Relaxed surfaces of TiNTa (P4/nmm)

Miller indices refer to the conventional cell with roughly a = 3.1 Å, c = 8.4 Å. A slab's termination, or an adsorbate's site, needn't be the most stable one. Unless it was free, the lattice is the bulk crystal's, which may come from another functional.

A (001) slab with N2Ti2 beyond the crystal's formula (4 N, 2 Ta and 4 Ti atoms), relaxed in r2SCAN:
10
Lattice="2.9543 0 0 0 2.9543 0 0 0 25.8082" pbc="T T F"
N 0.739 0.739 7.477
Ti 2.216 2.216 7.648
Ti 0.739 0.739 9.617
N 2.216 2.216 9.645
Ta 2.216 2.216 11.79
Ta 0.739 0.739 14.018
N 0.739 0.739 16.163
Ti 2.216 2.216 16.191
Ti 0.739 0.739 18.16
N 2.216 2.216 18.331

A (001) slab (4 N, 4 Ta and 4 Ti atoms), relaxed in r2SCAN:
12
Lattice="2.9543 0 0 0 2.9543 0 0 0 30.3236" pbc="T T F"
N 2.216 2.216 7.389
Ti 0.739 0.739 7.538
Ta 2.216 2.216 9.622
Ta 0.739 0.739 11.944
N 0.739 0.739 14.072
Ti 2.216 2.216 14.159
Ti 0.739 0.739 16.164
N 2.216 2.216 16.252
Ta 2.216 2.216 18.379
Ta 0.739 0.739 20.702
Ti 2.216 2.216 22.786
N 0.739 0.739 22.935
